Relaxed point defects in RbBa7Sc4Nb4O24 (P-43m)

Each is one defect in a periodic cell, named by the atoms that it adds and removes. Nearby atoms may have rearranged, and its site needn't be the most stable one. Unless it was free, the lattice is the bulk crystal's, which may come from another functional.

One O vacancy (Ba14Nb8O47Rb2Sc8), relaxed in PBEsol:
79
Lattice="8.1926 8.1926 0 8.1926 0 8.1926 -16.3853 -16.3853 -16.3853" pbc="T T T"
Sc -14.343 -14.343 -14.54
Sc -10.24 -10.24 -14.342
O -12.285 -14.335 -14.226
O -6.122 -8.222 -14.201
Ba -8.2 -12.284 -12.296
Ba -12.224 -12.224 -12.309
Ba -8.261 -8.261 -12.305
O -10.252 -10.252 -12.246
O -6.129 -8.063 -10.486
O -4.227 -6.142 -10.433
Sc -10.233 -14.337 -10.259
O -8.256 -10.282 -10.282
Sc -6.142 -10.245 -10.263
O -2.067 -4.052 -10.245
Nb -2.04 -2.04 -10.23
Nb -6.154 -6.154 -10.051
O -2.088 -2.088 -8.258
Ba -8.206 -12.262 -8.225
O -6.124 -6.124 -8.222
Rb -0.025 -0.025 -8.183
O -6.11 -10.296 -8.137
Ba -4.028 -8.247 -8.141
O -2.101 -6.111 -8.141
Ba -4.047 -4.047 -8.149
O -4.146 -10.255 -6.155
Nb -2.036 -6.151 -6.15
O -4.051 -6.136 -6.157
O -2.051 -4.145 -6.159
Sc -2.038 -2.038 -6.159
Nb 2.037 -2.04 -6.151
O -6.104 -8.259 -6.121
O -2.094 -8.133 -6.122
O 0.062 -2.09 -6.121
Sc 2.049 2.049 -6.089
O -0.029 -6.122 -6.008
O 2.05 -4.092 -6.033
O -2.108 -6.132 -4.158
O 2.055 -2.022 -4.152
Ba -4.091 -8.2 -4.103
Ba -4.087 -4.087 -4.104
Ba -0.066 -4.028 -4.113
O -2.057 -2.057 -4.054
Ba -0.005 -0.005 -4.105
O 2.054 2.054 -4.057
O 0.13 -6.129 -2.294
O 2.05 -4.227 -2.241
O -2.089 -8.256 -2.089
Sc -2.052 -6.142 -2.07
O -2.048 -4.049 -2.053
O -0.061 -2.094 -2.085
O 4.141 -2.067 -2.053
Sc 2.048 -2.04 -2.066
O 2.087 0.063 -2.091
Nb 2.04 2.04 -2.09
O 4.045 2.056 -2.065
Nb -2.035 -2.035 -2.038
O 2.092 2.092 -0.079
O 6.106 6.106 -0.063
Rb -0.005 -0.005 -0.015
Ba 4.124 -0.014 -0.032
Ba 4.111 4.111 -0.026
O 2.081 -2.101 0.052
O 6.089 2.083 0.056
Ba 8.139 4.164 0.052
O 2.057 -4.051 2.036
O 4.047 -2.051 2.034
Nb 2.042 -2.036 2.042
Nb 6.153 2.037 2.041
O 6.13 4.047 2.038
O 6.102 0.062 2.072
O 8.126 2.089 2.071
O 8.252 6.098 2.07
O 6.171 2.055 4.04
O 10.253 6.085 4.034
Ba 4.164 -0.066 4.08
O 8.256 2.087 6.101
O 10.249 4.045 6.127
O 12.336 6.145 6.14
O 14.291 8.132 6.108
